Relaxed structures: amorphous SiO2/HfO2 with an oxide layer of 75% Nd and 25% Ga

Each slab has the added oxide between SiO2 below and HfO2 above. Learned potentials melted, quenched and relaxed it. DFT then relaxed only its middle, for up to 12 steps.

A slab (Ga2Hf24Nd6O108Si24), relaxed in r2SCAN:
164
Lattice="10.5 0 0 0 10.5 0 0 0 29" pbc="T T F"
O 0.076 7.246 5.014
O 2.615 6.814 5.19
O 7.717 6.801 5.543
O 3.907 4.44 5.595
O 5.443 2.107 5.681
O 6.523 4.466 5.731
O 1.752 9.341 5.656
O 3.986 0.092 5.84
O 5.176 6.732 5.832
Si 1.427 7.761 5.766
Si 9.23 7.217 5.943
Si 3.738 6.014 6.022
O 6.92 10.473 6.026
O 9.103 8.836 6.129
Si 5.208 3.607 6.157
Si 6.545 5.991 6.299
Si 5.449 0.635 6.36
Si 2.524 10.424 6.587
O 1.488 1.186 6.813
Si 8.323 10.082 6.797
O 9.348 0.839 6.999
O 10.342 3.313 7.027
O 9.539 5.99 6.987
O 1.266 7.563 7.382
Si 0.108 1.765 7.508
O 3.376 6.123 7.607
O 5.057 3.62 7.774
Si 10.142 4.735 7.808
O 6.45 5.825 7.95
O 5.37 0.556 7.979
O 2.964 9.984 8.106
O 7.96 9.428 8.223
O 1.083 5.178 8.418
Si 2.001 6.512 8.378
Si 5.653 4.68 8.837
Si 4.172 0.146 8.985
O 0.435 1.729 9.089
O 9.248 4.176 9.056
O 8.025 1.575 9.362
O 6.86 3.983 9.645
Si 8.187 10.438 9.566
O 3.84 1.6 9.666
O 2.288 7.391 9.711
Si 8.232 3.185 9.909
O 4.456 4.421 9.976
O 9.726 10.146 9.966
O 4.19 9.397 10.068
Si 0.456 0.63 10.277
O 1.715 10.124 10.293
Si 2.668 8.806 10.427
Si 4.263 2.897 10.626
O 7.372 9.9 10.88
O 5.689 2.359 11.305
O 8.657 3.075 11.451
O 0.5 1.402 11.699
O 3.232 2.914 11.836
O 2.554 8.572 12.02
O 4.646 0.212 12.482
Si 7.808 9.864 12.475
Si 5.71 1.416 12.586
O 9.365 10.077 12.806
O 4.912 7.396 12.928
O 7.202 0.899 12.999
Nd 2.372 1.196 12.965
Ga 4.108 8.991 12.965
Nd 9.379 2.054 13.285
O 7.108 8.788 13.378
O 4.546 4.8 13.54
O 5.318 2.276 13.954
Nd 0.511 8.734 14.043
Si 4.646 6.331 14.073
O 2.917 9.738 14.217
Si 4.263 3.479 14.396
O 2.777 2.849 14.536
O 0.561 0.635 14.84
O 10.473 6.605 14.758
O 3.21 6.688 14.764
O 10.195 3.928 15.26
O 5.762 6.393 15.254
O 9.348 9.082 15.61
O 8.556 1.737 15.657
Nd 7.066 8.5 15.656
Si 0.149 5.413 15.765
O 5.22 9.951 15.78
O 4.636 3.654 15.986
Ga 3.393 9.655 15.991
O 7.206 3.973 16.142
O 1.857 8.405 16.128
Nd 6.277 1.583 16.182
Si 2.56 6.942 16.23
Hf 9.836 0.292 16.397
O 1.697 5.528 16.461
Nd 2.451 2.784 16.877
Hf 8.925 3.449 16.986
Hf 5.918 5.27 16.994
O 3.037 0.431 17.256
O 9.859 5.292 17.252
O 3.687 7.193 17.348
O 7.594 10.312 17.258
O 0.102 2.157 17.355
O 6.808 7.112 17.519
O 7.385 2.181 18.216
O 4.35 4.942 18.248
O 0.073 10.364 18.364
O 0.494 7.271 18.527
O 3.95 2.29 18.636
O 7.28 4.94 18.598
O 1.592 3.607 19.044
O 4.938 9.134 18.952
Hf 7.439 -0.001 19.196
Hf 3.743 0.283 19.188
Hf 0.355 5.358 19.15
O 9.492 3.6 19.261
Hf 3.848 7.51 19.34
Hf 0.279 1.892 19.369
Hf 7.446 6.956 19.378
O 8.475 8.773 19.49
Hf 0.367 8.81 19.582
O 2.399 8.975 19.626
Hf 7.366 3.342 19.809
Hf 3.749 3.937 19.779
O 5.721 0.791 20.012
O 2.295 5.924 20.016
O 1.994 1.026 20.063
O 8.977 1.055 20.064
O 9.175 6.105 20.081
O 5.572 6.613 20.064
O 5.596 3.814 20.407
O 0.359 7.575 21.648
O 3.843 7.575 21.649
O 7.353 7.569 21.646
O 0.356 2.328 21.667
O 3.847 2.327 21.667
O 7.353 2.323 21.665
O 0.357 10.299 21.85
O 3.853 10.3 21.85
O 7.355 10.296 21.843
O 0.355 5.045 21.86
O 3.855 5.046 21.86
O 7.354 5.041 21.851
Hf 2.105 0.919 22.147
Hf 5.605 0.913 22.142
Hf 9.106 0.913 22.143
Hf 2.104 6.163 22.139
Hf 5.605 6.157 22.134
Hf 9.105 6.156 22.134
Hf 0.356 8.823 23.235
Hf 3.853 8.824 23.235
Hf 7.355 8.821 23.23
Hf 0.354 3.576 23.254
Hf 3.854 3.576 23.253
Hf 7.354 3.574 23.25
O 2.104 2.28 23.63
O 5.605 2.278 23.62
O 9.104 2.276 23.622
O 2.103 7.53 23.613
O 5.603 7.528 23.6
O 9.106 7.526 23.602
O 2.104 4.725 23.673
O 5.608 4.722 23.672
O 9.101 4.721 23.672
O 2.105 9.973 23.666
O 5.607 9.969 23.662
O 9.103 9.966 23.66

A slab (Ga2Hf24Nd6O108Si24), relaxed in r2SCAN:
164
Lattice="10.5 0 0 0 10.5 0 0 0 29" pbc="T T F"
O 3.533 9.895 5.134
O 1.272 0.677 5.223
O 3.287 2.171 5.189
O 3.229 7.18 5.483
O 9.991 2.781 5.576
Si 2.821 0.724 5.737
O 2.45 4.68 5.7
O 9.232 0.253 5.926
O 5.011 3.895 5.877
Si 0.002 1.269 5.984
O 7.404 2.807 6.033
Si 3.462 3.5 6.096
Si 3.416 8.642 6.164
Si 2.376 6.126 6.394
Si 8.826 3.444 6.504
O 8.62 5.064 6.603
O 0.836 6.633 6.556
Si 6.089 3.212 6.881
O 1.993 8.897 6.96
O 4.726 8.61 7.097
O 7.237 9.408 7.051
Si 8.752 9.887 7.225
O 3.221 0.674 7.343
O 6.768 6.92 7.297
O 9.786 8.64 7.398
O 0.48 1.343 7.543
Si 0.744 7.982 7.487
O 5.498 1.942 7.703
O 3.233 3.182 7.696
Si 7.53 5.58 7.719
Si 6.188 8.374 7.715
O 6.457 4.384 7.932
O 3.021 6.167 7.909
O 9.069 2.975 8.046
Si 3.953 1.817 8.245
O 8.807 0.345 8.544
Si 9.789 1.639 8.603
O 1.112 7.598 9.031
O 8.213 5.771 9.192
Si 2.503 6.782 9.323
O 6.107 8.485 9.342
O 3.954 1.722 9.812
O 3.643 7.753 9.89
O 10.133 1.838 10.151
O 2.219 5.677 10.431
Si 8.628 4.953 10.527
Si 4.956 8.465 10.471
O 8.062 3.434 10.62
O 10.25 4.909 10.568
O 4.54 9.959 10.927
O 1.827 3.185 10.969
Si 8.98 2.221 11.249
Si 1.222 4.634 11.155
Ga 3.452 2.564 11.298
O 8.117 0.886 11.532
O 8.101 5.774 11.836
O 5.415 7.765 11.894
O 2.941 0.978 12.39
O 4.721 3.281 12.375
Si 4.205 10.378 12.448
O 9.644 2.796 12.583
O 1.213 4.947 12.771
O 3.339 6.56 12.809
Ga 7.273 0.806 13.111
O 5.541 0.219 13.246
Si 4.4 7.706 13.179
O 3.508 9.107 13.212
Nd 9.789 8.655 13.298
Si 7.718 5.823 13.425
Si 5.634 3.472 13.674
O 6.244 5.07 13.74
Si 2.156 5.902 13.697
Si 1.957 1.069 13.82
O 6.951 2.499 13.812
O 7.798 7.382 13.841
O 0.757 10.477 13.86
O 1.395 2.556 14.1
O 1.047 7.065 14.098
O 8.281 10.196 14.199
O 8.805 5.056 14.344
Hf 10.049 3.457 14.402
O 4.993 7.687 14.684
O 3.158 0.961 14.888
O 2.917 5.214 14.928
O 4.933 3.285 15.136
O 9.295 2.008 15.5
O 9.879 8.556 15.525
O 0.581 4.62 15.797
Nd 7.005 8.74 15.76
Hf 9.917 0.1 15.958
Nd 5.006 5.592 16.013
Hf 0.422 6.642 16.033
Nd 3.371 9.507 16.036
Nd 2.535 3.068 16.186
Nd 6.862 1.987 16.334
O 1.343 0.282 16.573
O 5.41 10.391 16.682
O 1.972 7.495 16.818
O 8.037 10.489 16.881
O 6.845 6.882 17.135
O 6.434 4.046 17.433
O 9.49 6.787 17.448
O 3.833 4.271 17.566
O 4.412 7.371 17.597
O 9.156 3.835 17.655
O 10.03 0.086 18.033
Hf 7.953 5.379 18.016
O 3.255 0.135 18.09
O 1.343 2.447 18.43
Hf 1.379 0.392 18.632
O 6.669 1.467 18.65
Hf 2.732 7.201 18.763
Hf 5.05 0.242 18.949
O 1.225 5.877 18.938
Hf 8.273 0.201 18.979
O 6.599 9.285 19.045
Hf 10.397 3.636 19.131
Hf 5.075 3.987 19.078
O 1.35 8.703 19.137
Hf 10.274 7.371 19.236
Hf 5.725 7.459 19.169
O 6.551 5.589 19.462
O 4.279 2.131 19.599
O 9.268 2.019 19.694
O 9.238 5.53 19.684
O 4.017 5.75 19.677
O 4.104 8.775 19.67
O 9.067 8.918 19.714
O 0.038 0.283 21.296
O 5.287 0.293 21.281
O 0.04 3.784 21.298
O 5.288 3.79 21.282
O 0.04 7.287 21.299
O 5.289 7.291 21.278
O 2.76 0.287 21.477
O 8.012 0.296 21.488
O 2.762 3.79 21.48
O 8.014 3.793 21.487
O 2.759 7.29 21.475
O 8.016 7.295 21.487
Hf 3.879 2.039 21.763
Hf 9.13 2.043 21.782
Hf 3.878 5.542 21.762
Hf 9.131 5.543 21.783
Hf 3.878 9.039 21.76
Hf 9.13 9.045 21.781
Hf 1.298 0.285 22.875
Hf 6.539 0.295 22.87
Hf 1.299 3.786 22.877
Hf 6.54 3.794 22.87
Hf 1.298 7.287 22.877
Hf 6.54 7.294 22.867
O 5.249 2.046 23.238
O 5.247 5.547 23.237
O 5.247 9.044 23.234
O 0.007 2.036 23.251
O 2.449 2.036 23.295
O 7.69 2.046 23.305
O 0.003 5.535 23.256
O 2.446 5.541 23.295
O 7.687 5.544 23.3
O 0.003 9.043 23.254
O 2.447 9.034 23.295
O 7.687 9.046 23.301

A slab (Ga2Hf24Nd6O108Si24), relaxed in r2SCAN:
164
Lattice="10.5 0 0 0 10.5 0 0 0 29" pbc="T T F"
O 6.418 1.572 5.222
O 6.151 4.342 5.248
O 4.098 6.416 5.223
O 1.29 6.825 5.267
O 8.534 3.008 5.395
O 9.166 7.465 5.367
O 7.341 9.453 5.529
O 0.769 2.7 5.794
Si 6.956 3.012 5.791
O 6.619 6.899 5.799
O 4.811 10.078 5.787
O 10.021 4.987 5.857
Si 5.498 5.743 5.855
Si 6.309 0.128 5.981
Si 10.364 6.546 5.997
Si 2.75 7.057 5.962
Si 7.791 7.989 6.082
Si 9.867 3.431 6.202
O 2.774 8.665 6.193
O 2.642 0.963 6.252
Si 3.431 10.082 6.616
Si 2.055 2.389 6.75
O 3.116 3.634 6.771
O 6.863 2.955 7.425
O 5.06 5.32 7.362
O 2.64 6.227 7.356
O 6.517 0.387 7.566
O 10.346 6.828 7.608
Si 3.524 4.917 7.715
O 8.091 8.083 7.689
O 9.66 3.035 7.777
O 3.594 10.123 8.222
O 1.585 2.335 8.308
Si 6.589 1.735 8.452
Si 9.029 7.041 8.529
O 8.13 5.674 8.703
Si 0.21 2.773 8.981
O 5.158 2.278 9.134
O 3.618 4.553 9.285
Si 3.442 9.409 9.648
O 7.493 1.44 9.766
O 0.397 4.167 9.794
O 3.24 7.821 9.753
O 10.311 1.595 10.018
Si 4.783 3.597 10.014
O 9.37 7.616 10.01
O 6.184 4.449 10.171
Si 7.508 5.347 10.194
O 2.181 10.172 10.363
O 4.792 9.789 10.464
O 7.683 9.472 10.657
O 7.112 6.777 10.93
Si 7.493 0.514 11.113
O 8.685 4.669 11.111
Si 8.205 8.022 11.112
Si 10.298 4.455 11.282
O 4.062 3.379 11.411
Nd 2.779 6.6 11.495
Si 10.254 1.538 11.635
O 8.782 0.977 12.013
O 0.599 5.671 11.951
Si 2.022 9.998 11.967
O 6.195 0.628 12.087
O 0.075 3.065 12.128
Si 4.977 9.998 12.067
O 1.593 8.468 12.278
O 0.88 0.633 12.415
O 3.473 10.424 12.621
O 8.609 7.992 12.664
O 5.473 8.685 12.819
Ga 4.095 3.966 13.122
O 4.48 5.837 13.111
Nd 6.411 6.931 13.812
Nd 10.338 7.036 13.815
O 5.201 2.772 13.934
O 2.475 4.3 13.999
O 8.52 5.557 14.237
O 9.168 2.804 14.271
Nd 1.142 2.533 14.805
O 1.951 7.887 14.873
Si 8.811 4.202 15.086
O 3.155 1.749 15.4
Si 4.581 2.464 15.4
Nd 3.253 6.101 15.427
Nd 7.93 1.456 15.511
O 0.2 0.415 15.72
O 5.248 7.307 15.736
Ga 0.983 9.208 15.695
O 10.323 4.372 15.811
O 10.065 7.952 15.9
O 7.598 3.692 16.016
O 4.548 3.991 16.066
O 5.688 1.457 16.158
O 9.007 1.994 17.509
O 1.134 2.511 17.549
O 1.258 5.983 17.55
O 1.285 9.339 17.553
O 3.943 9.381 17.649
O 6.495 9.443 17.553
O 6.407 5.927 17.743
O 3.881 6.015 17.692
O 9.197 5.939 17.79
Hf 5.341 7.712 17.78
O 9.25 9.49 17.837
Hf 5.131 0.505 17.943
Hf 0.066 0.633 17.903
Hf 0.084 4.336 17.893
Hf 10.384 7.651 17.95
O 4.196 2.391 18.047
Hf 5.143 4.337 17.966
O 6.769 3.917 19.147
O 6.737 0.839 19.161
Hf 2.585 2.447 19.215
Hf 7.804 5.911 19.203
Hf 2.64 9.361 19.219
Hf 7.829 9.44 19.203
O 1.529 0.67 19.323
Hf 8.052 2.379 19.274
Hf 2.576 6.013 19.252
O 1.514 4.219 19.386
O 1.405 7.693 19.448
O 6.735 7.711 19.375
O 9.32 4.079 19.591
O 4.002 7.684 19.637
O 4.015 0.516 19.702
O 9.324 0.708 19.72
O 4.009 4.318 19.681
O 9.2 7.668 19.672
O 2.858 2.417 21.337
O 8.108 2.417 21.34
O 2.858 5.919 21.337
O 8.108 5.918 21.339
O 2.859 9.417 21.337
O 8.108 9.415 21.339
O 0.136 2.414 21.539
O 5.387 2.416 21.535
O 0.136 5.914 21.538
O 5.387 5.915 21.534
O 0.137 9.415 21.536
O 5.386 9.417 21.534
Hf 4.276 0.667 21.821
Hf 9.525 0.662 21.824
Hf 4.275 4.167 21.82
Hf 9.524 4.164 21.825
Hf 4.274 7.666 21.82
Hf 9.524 7.664 21.825
Hf 1.611 2.414 22.924
Hf 6.861 2.415 22.925
Hf 1.612 5.913 22.924
Hf 6.861 5.915 22.925
Hf 1.613 9.413 22.923
Hf 6.86 9.415 22.924
O 0.467 0.663 23.35
O 2.908 0.666 23.294
O 5.715 0.667 23.346
O 8.157 0.665 23.297
O 2.907 4.166 23.293
O 5.716 4.167 23.348
O 8.156 4.167 23.298
O 0.468 7.664 23.349
O 2.908 7.666 23.296
O 5.716 7.667 23.346
O 8.157 7.666 23.299
O 0.466 4.164 23.352

A slab (Ga2Hf24Nd6O108Si24), relaxed in r2SCAN:
164
Lattice="10.5 0 0 0 10.5 0 0 0 29" pbc="T T F"
O 2.559 4.74 5.108
O 4.433 6.752 5.121
O 5.259 4.156 5.177
O 10.474 4.151 5.445
Si 4.066 5.213 5.555
O 2.59 8.597 5.554
O 5.133 9.379 5.617
O 5.955 1.586 5.662
O 10.284 9.016 5.832
O 7.864 3.404 5.855
Si 6.244 3.152 6.042
Si 4.122 8.143 5.96
Si 1.242 4.993 6.059
O 0.971 6.608 6.091
O 7.634 10.082 6.119
Si 6.064 0.06 6.276
Si 1.165 8.214 6.262
Si 9.262 3.897 6.519
Si 8.955 9.348 6.758
O 3.843 5.244 7.154
O 9.126 5.378 7.161
O 8.441 7.936 7.332
O 5.896 3.523 7.588
O 1.379 4.453 7.611
O 4.256 7.725 7.559
O 9.848 2.943 7.734
O 5.434 0.229 7.776
O 1.408 8.662 7.795
O 6.817 6.023 7.935
Si 8.358 6.497 8.012
O 9.446 10.3 7.972
Si 3.867 6.323 8.348
Si 6.134 4.733 8.649
Si 0.545 3.571 8.708
O 7.508 1.443 8.869
Si 6.24 0.412 9.144
Si 8.52 0.2 9.208
O 1.238 2.167 9.295
Si 1.964 8.598 9.277
O 4.796 5.421 9.368
O 2.804 7.124 9.364
O 7.264 9.636 9.434
O 8.663 6.389 9.621
O 2.46 10.152 9.619
O 7.064 4.286 9.894
O 0.397 4.576 9.943
O 0.698 8.405 10.239
Si 1.947 1.083 10.313
O 5.4 0.767 10.4
O 9.281 0.413 10.561
Si 7.937 5.403 10.746
O 3.195 1.859 10.983
Si 0.124 4.951 11.517
O 1.029 0.698 11.632
O 9.031 4.597 11.634
Si 4.515 1.199 11.689
O 6.947 6.14 11.756
Si 0.729 8.057 11.82
O 0.204 6.543 11.855
Si 10.001 0.218 11.967
O 4.096 10.262 12.332
O 2.215 8.364 12.365
O 10.091 9.11 12.426
O 5.298 2.326 12.523
O 1.101 4.174 12.491
Nd 4.939 5.178 12.572
O 4.773 7.598 12.551
Si 3.711 8.777 12.944
O 9.346 1.042 13.154
Nd 7.111 8.18 13.2
Nd 7.125 2.117 14.11
O 3.305 4.751 14.201
O 6.849 10.177 14.239
Ga 1.419 4.66 14.261
O 1.186 6.455 14.452
O 3.748 8.969 14.513
O 5.748 4.364 14.602
Nd 0.766 0.892 14.708
O 7.188 7.008 14.889
O 0.55 3.324 15.183
O 1.036 9.038 15.373
Si 4.337 4.508 15.484
Si 1.051 7.42 15.735
O 2.742 0.886 15.766
O 5.916 1.6 15.846
Ga 6.229 10.245 15.958
O 8.079 3.179 16.077
Hf 2.99 9.447 16.292
O 3.754 3.322 16.353
O 4.564 5.781 16.455
O 10.171 0.987 16.57
O 10.287 6.877 16.567
Nd 7.144 5.662 16.663
O 2.421 7.472 16.703
Hf 10.013 2.973 16.962
O 4.92 9.414 16.967
O 7.434 0.085 17.312
Hf 3.124 1.956 17.61
Hf 6.903 2.131 17.606
O 1.358 2.905 17.944
O 6.049 3.987 17.988
O 9.303 4.692 18.092
O 2.537 10.486 18.09
Hf 3.705 6.507 18.25
O 5.857 6.937 18.339
O 5.08 1.338 18.355
O 8.818 2.107 18.449
O 1.852 5.585 18.459
Nd 9.338 10.118 18.506
Hf 10.463 6.528 18.556
O 8.598 7.491 18.68
O 0.637 8.376 18.877
O 3.613 8.289 19.144
Hf 4.974 9.934 19.051
O 3.448 2.962 19.494
O 6.774 9.418 19.745
Hf 1.647 3.965 19.786
Hf 7.031 7.398 19.758
Hf 8.8 3.695 19.917
Hf 5.309 3.768 19.862
Hf 1.915 9.577 19.863
O 6.991 2.657 20.037
O 4.01 5.459 20.043
O 0.298 0.14 20.25
O 0.073 2.929 20.245
O 7.198 5.4 20.318
O 0.065 5.489 20.328
O 3.654 0.121 20.384
O 1.907 4.144 21.956
O 5.408 4.144 21.956
O 8.909 4.144 21.954
O 1.908 9.393 21.957
O 5.407 9.393 21.957
O 8.91 9.393 21.958
O 1.908 1.419 22.149
O 8.906 1.419 22.149
O 1.907 6.67 22.148
O 8.907 6.67 22.149
O 5.408 1.419 22.151
O 5.408 6.67 22.151
Hf 0.156 0.304 22.439
Hf 3.657 0.304 22.44
Hf 7.157 0.304 22.44
Hf 0.157 5.554 22.438
Hf 3.657 5.555 22.438
Hf 7.157 5.555 22.438
Hf 1.908 2.89 23.538
Hf 5.408 2.891 23.539
Hf 8.908 2.891 23.539
Hf 1.908 8.14 23.54
Hf 5.408 8.14 23.541
Hf 8.909 8.14 23.541
O 0.156 4.185 23.912
O 3.657 4.184 23.912
O 7.159 4.184 23.912
O 0.158 9.435 23.914
O 3.657 9.434 23.915
O 7.157 9.433 23.914
O 0.157 1.743 23.962
O 3.658 1.743 23.965
O 7.157 1.742 23.967
O 0.158 6.992 23.963
O 3.657 6.992 23.964
O 7.158 6.992 23.966

A slab (Ga2Hf24Nd6O108Si24), relaxed in r2SCAN:
164
Lattice="10.5 0 0 0 10.5 0 0 0 29" pbc="T T F"
O 8.712 0.802 5.26
O 3.571 0.845 5.426
O 0.924 1.578 5.374
O 3.072 6.178 5.415
O 9.361 3.34 5.502
O 2.744 3.464 5.515
O 8.337 8.736 5.701
O 6.132 10.405 5.658
Si 9.87 1.815 5.839
O 0.664 5.128 5.823
Si 2.43 1.911 5.943
O 8.807 6.131 5.911
O 4.128 8.732 5.885
Si 7.721 10.218 6.003
Si 2.249 4.91 6.064
Si 9.651 4.77 6.245
Si 4.583 10.281 6.184
Si 3.612 7.319 6.471
Si 8.448 7.494 6.741
O 4.711 6.505 7.35
O 9.931 1.533 7.443
O 7.008 7.413 7.435
O 2.352 7.602 7.481
O 2.51 1.845 7.571
O 7.852 10.403 7.615
O 2.392 4.998 7.689
O 4.439 0.126 7.787
O 9.295 4.494 7.818
O 9.434 7.773 8.019
O 7.606 2.42 8.111
O 6.715 4.896 8.2
Si 6.062 6.389 8.21
Si 8.604 1.15 8.296
Si 2.115 6.365 8.52
Si 3.667 1.329 8.589
Si 7.96 3.932 8.57
O 4.771 2.489 8.965
O 0.692 6.415 9.289
Si 9.934 7.388 9.483
O 3.26 6.55 9.664
O 8.945 0.672 9.776
O 6.073 6.878 9.75
O 3.199 1.083 10.144
O 8.166 3.958 10.158
O 10.171 8.825 10.245
O 8.714 6.661 10.272
Si 4.638 1.951 10.643
O 7.567 8.956 10.626
Si 8.943 9.812 10.622
Si 7.3 7.336 10.699
O 5.753 0.996 11.229
Si 3.438 6.984 11.232
O 2.058 7.797 11.52
O 9.967 2.666 11.581
Si 8.613 3.53 11.655
O 4.06 2.939 11.793
O 4.588 8.073 11.776
O 3.777 5.644 12.037
Nd 1.607 2.445 12.098
O 9.108 10.445 12.123
O 6.85 6.887 12.197
O 7.279 2.999 12.451
O 8.918 4.872 12.574
Si 5.678 7.822 12.971
Nd 5.376 4.577 13.106
Nd 6.867 0.76 13.227
Ga 1.723 8.213 13.197
O 1.018 0.507 13.45
Si 10.098 10.213 13.396
O 10.42 8.625 13.483
O 1.303 3.978 13.608
O 6.353 9.118 13.587
O 1.753 6.578 14.036
O 5.175 6.802 14.132
Si 8.749 4.632 14.166
O 2.904 9.025 14.398
Si 1.016 5.231 14.517
O 9.078 0.044 14.607
O 9.217 3.161 14.638
O 7.344 5.053 14.824
O 9.913 5.689 14.766
O 3.46 1.714 15.319
Hf 2.128 0.079 15.445
O 4.333 4.359 15.382
O 6.939 1.456 15.564
Nd 3.461 6.88 15.591
Nd 9.38 7.951 15.633
Hf 8.992 1.695 15.911
O 1.63 5.117 16.001
O 0.597 1.264 16.133
O 0.888 8.886 16.116
Si 3.846 3.026 16.185
Nd 6.612 5.07 17.041
O 7.734 7.26 17.233
O 8.358 0.204 17.342
O 5.107 2.883 17.324
O 7.997 2.992 17.348
O 2.702 3.196 17.396
O 2.732 10.354 17.398
O 5.09 6.948 17.524
O 10.375 6.843 17.615
Hf 6.614 1.353 17.701
O 0.068 3.344 17.795
O 2.453 6.842 17.759
O 5.599 10.048 17.765
Hf 1.191 5.1 17.981
Hf 1.215 1.612 18.11
Ga 6.403 8.352 18.139
Hf 1.246 8.553 18.128
O 0.298 10.323 18.288
O 7.952 5.106 18.963
Hf 3.983 10.278 19.149
Hf 3.97 3.253 19.213
Hf 9.019 3.341 19.178
Hf 3.906 6.727 19.217
Hf 8.996 6.851 19.157
O 2.659 4.902 19.337
O 7.908 8.658 19.306
Hf 9.051 10.375 19.254
O 2.748 1.522 19.421
O 7.855 1.556 19.419
O 2.781 8.646 19.441
O 5.161 4.966 19.542
O 5.252 1.541 19.554
O 10.4 5.133 19.647
O 10.401 1.708 19.707
O 5.229 8.415 19.686
O 10.439 8.364 19.702
O 4.033 3.276 21.314
O 9.288 3.294 21.314
O 4.039 6.765 21.32
O 9.291 6.794 21.312
O 4.032 10.289 21.323
O 9.285 10.283 21.322
O 1.31 3.287 21.516
O 6.562 3.285 21.502
O 1.318 6.788 21.513
O 6.564 6.782 21.503
O 1.311 10.285 21.528
O 6.557 10.286 21.518
Hf 0.199 1.537 21.806
Hf 5.441 1.537 21.804
Hf 0.198 5.04 21.799
Hf 5.442 5.032 21.798
Hf 0.198 8.535 21.811
Hf 5.45 8.531 21.802
Hf 2.782 3.283 22.903
Hf 8.027 3.289 22.894
Hf 2.781 6.779 22.905
Hf 8.032 6.785 22.894
Hf 2.783 10.283 22.912
Hf 8.029 10.287 22.902
O 1.631 1.538 23.337
O 4.072 1.536 23.28
O 6.879 1.542 23.327
O 9.318 1.544 23.268
O 1.629 5.038 23.332
O 4.072 5.023 23.274
O 6.877 5.036 23.323
O 9.319 5.044 23.265
O 1.633 8.53 23.342
O 4.074 8.527 23.268
O 6.883 8.533 23.326
O 9.322 8.536 23.278

A slab (Ga2Hf24Nd6O108Si24), relaxed in r2SCAN:
164
Lattice="10.5 0 0 0 10.5 0 0 0 29" pbc="T T F"
O 4.519 5.859 5.096
O 6.736 7.377 5.235
O 4.384 8.617 5.197
O 4.951 3.143 5.43
O 5.227 0.574 5.632
O 8.844 5.83 5.573
Si 5.155 7.275 5.619
O 8.979 3.137 5.772
O 2.621 10.382 5.885
O 0.638 4.596 6.029
Si 4.517 4.554 6.087
Si 4.161 9.939 6.104
Si 8.043 7.101 6.17
O 9.036 8.365 6.231
O 8.569 0.456 6.278
O 1.422 2.11 6.34
Si 9.541 4.578 6.289
Si 5.426 1.963 6.447
Si 8.461 1.982 6.794
O 3.075 4.313 6.78
Si 1.598 0.597 6.92
Si 1.624 3.633 6.894
O 6.899 2.22 7.013
Si 9.264 9.726 7.068
O 0.322 10.137 7.113
O 5.689 4.797 7.194
O 5.017 7.252 7.245
O 7.51 6.721 7.667
O 4.37 9.854 7.743
O 4.508 1.939 7.801
O 9.303 4.631 7.922
Si 6.006 6.187 7.966
O 9.339 2.092 8.175
O 2.257 0.732 8.399
O 1.1 3.578 8.447
O 8.564 9.489 8.536
Si 3.866 0.668 8.585
Si 10.008 3.449 8.807
O 5.779 6.209 9.559
Si 8.408 8.844 10.013
O 4.192 0.492 10.131
O 9.271 7.488 10.169
O 1.176 8.389 10.205
O 6.805 8.591 10.298
O 9.8 3.467 10.383
Nd 0.724 0.016 10.521
Si 6.119 7.174 10.827
Si 0.221 7.309 10.941
O 0.539 5.71 10.98
O 8.932 9.991 11.017
O 4.92 2.702 11.326
Si 3.952 1.439 11.466
O 2.344 1.569 11.559
Si 10.363 4.378 11.685
O 7.305 6.626 11.739
O 4.803 7.5 11.692
O 0.82 3.456 12.537
O 9.066 4.867 12.526
O 0.15 7.791 12.508
Nd 7.162 10.122 12.74
O 0.908 10.301 12.733
O 4.47 0.649 12.825
Ga 6.046 2.899 12.767
Si 7.698 5.615 12.95
O 6.433 4.624 13.025
O 2.741 8.501 12.96
Ga 1.311 1.783 13.231
O 7.37 1.767 13.19
Si 4.157 7.746 13.188
Si 1.172 8.805 13.339
O 5.287 8.727 13.924
O 3.951 6.497 14.146
O 4.853 2.807 14.248
O 7.681 6.411 14.331
Si 4.264 1.315 14.365
O 8.418 9.86 14.383
O 0.119 1.606 14.559
O 2.669 1.349 14.687
O 0.868 8.472 14.87
O 5.204 0.385 15.305
Nd 5.498 4.962 15.312
Nd 9.055 7.872 15.409
Nd 8.515 1.698 15.505
Si 5.241 9.238 15.528
O 0.016 5.851 15.839
O 7.216 3.662 16.039
Nd 2.208 6.678 15.955
O 3.413 4.677 16.186
O 3.878 8.785 16.245
O 6.649 8.81 16.201
Hf 1.142 1.411 16.344
O 0.042 3.164 16.547
O 10.086 0.201 16.787
Si 10.475 4.717 17.038
O 5.503 5.133 17.749
O 8.337 2.131 17.834
O 2.27 2.406 17.758
O 1.388 5.147 17.842
O 8.91 7.84 17.757
O 1.878 10.424 17.812
O 9.072 4.952 17.89
O 5.237 2.669 18.001
Hf 3.592 3.963 18.025
O 1.779 7.879 17.976
Hf 7.162 3.769 18.058
O 5.223 7.767 18.21
Hf 7.029 8.898 18.265
Hf 0.041 9.331 18.345
Hf 3.588 9.136 18.425
O 5.578 10.3 18.445
O 8.458 10.11 18.929
O 3.51 5.412 19.445
Hf 1.853 1.403 19.545
Hf 5.395 6.329 19.523
Hf 8.935 6.377 19.535
Hf 5.176 1.436 19.571
Hf 8.989 1.438 19.588
O 7.181 5.246 19.625
Hf 1.677 6.459 19.568
O 0.228 0.152 19.77
O 3.501 0.171 19.766
O 0.015 7.947 19.929
O 7.05 2.407 19.996
O 0.121 2.598 19.979
O 3.543 2.713 20.014
O 0.052 5.453 20.049
O 7.104 7.795 19.965
O 3.428 7.92 20.023
O 1.814 1.476 21.678
O 5.306 1.474 21.679
O 8.801 1.473 21.68
O 1.811 6.732 21.653
O 5.304 6.727 21.657
O 8.802 6.728 21.654
O 1.811 4.002 21.863
O 5.306 4 21.873
O 8.807 3.999 21.869
O 1.813 9.259 21.851
O 5.316 9.257 21.854
O 8.811 9.257 21.852
Hf 0.061 8.142 22.132
Hf 3.562 8.139 22.133
Hf 7.061 8.139 22.136
Hf 0.059 2.888 22.161
Hf 3.558 2.884 22.165
Hf 7.056 2.886 22.166
Hf 1.81 5.48 23.242
Hf 5.306 5.48 23.249
Hf 8.808 5.48 23.244
Hf 1.814 0.218 23.256
Hf 5.313 0.218 23.258
Hf 8.811 0.217 23.257
O 0.06 1.513 23.631
O 3.56 1.512 23.64
O 7.056 1.514 23.641
O 0.058 6.772 23.603
O 3.556 6.772 23.611
O 7.056 6.772 23.612
O 0.06 4.332 23.678
O 3.555 4.33 23.686
O 7.058 4.332 23.684
O 0.063 9.57 23.67
O 3.564 9.568 23.67
O 7.065 9.569 23.675
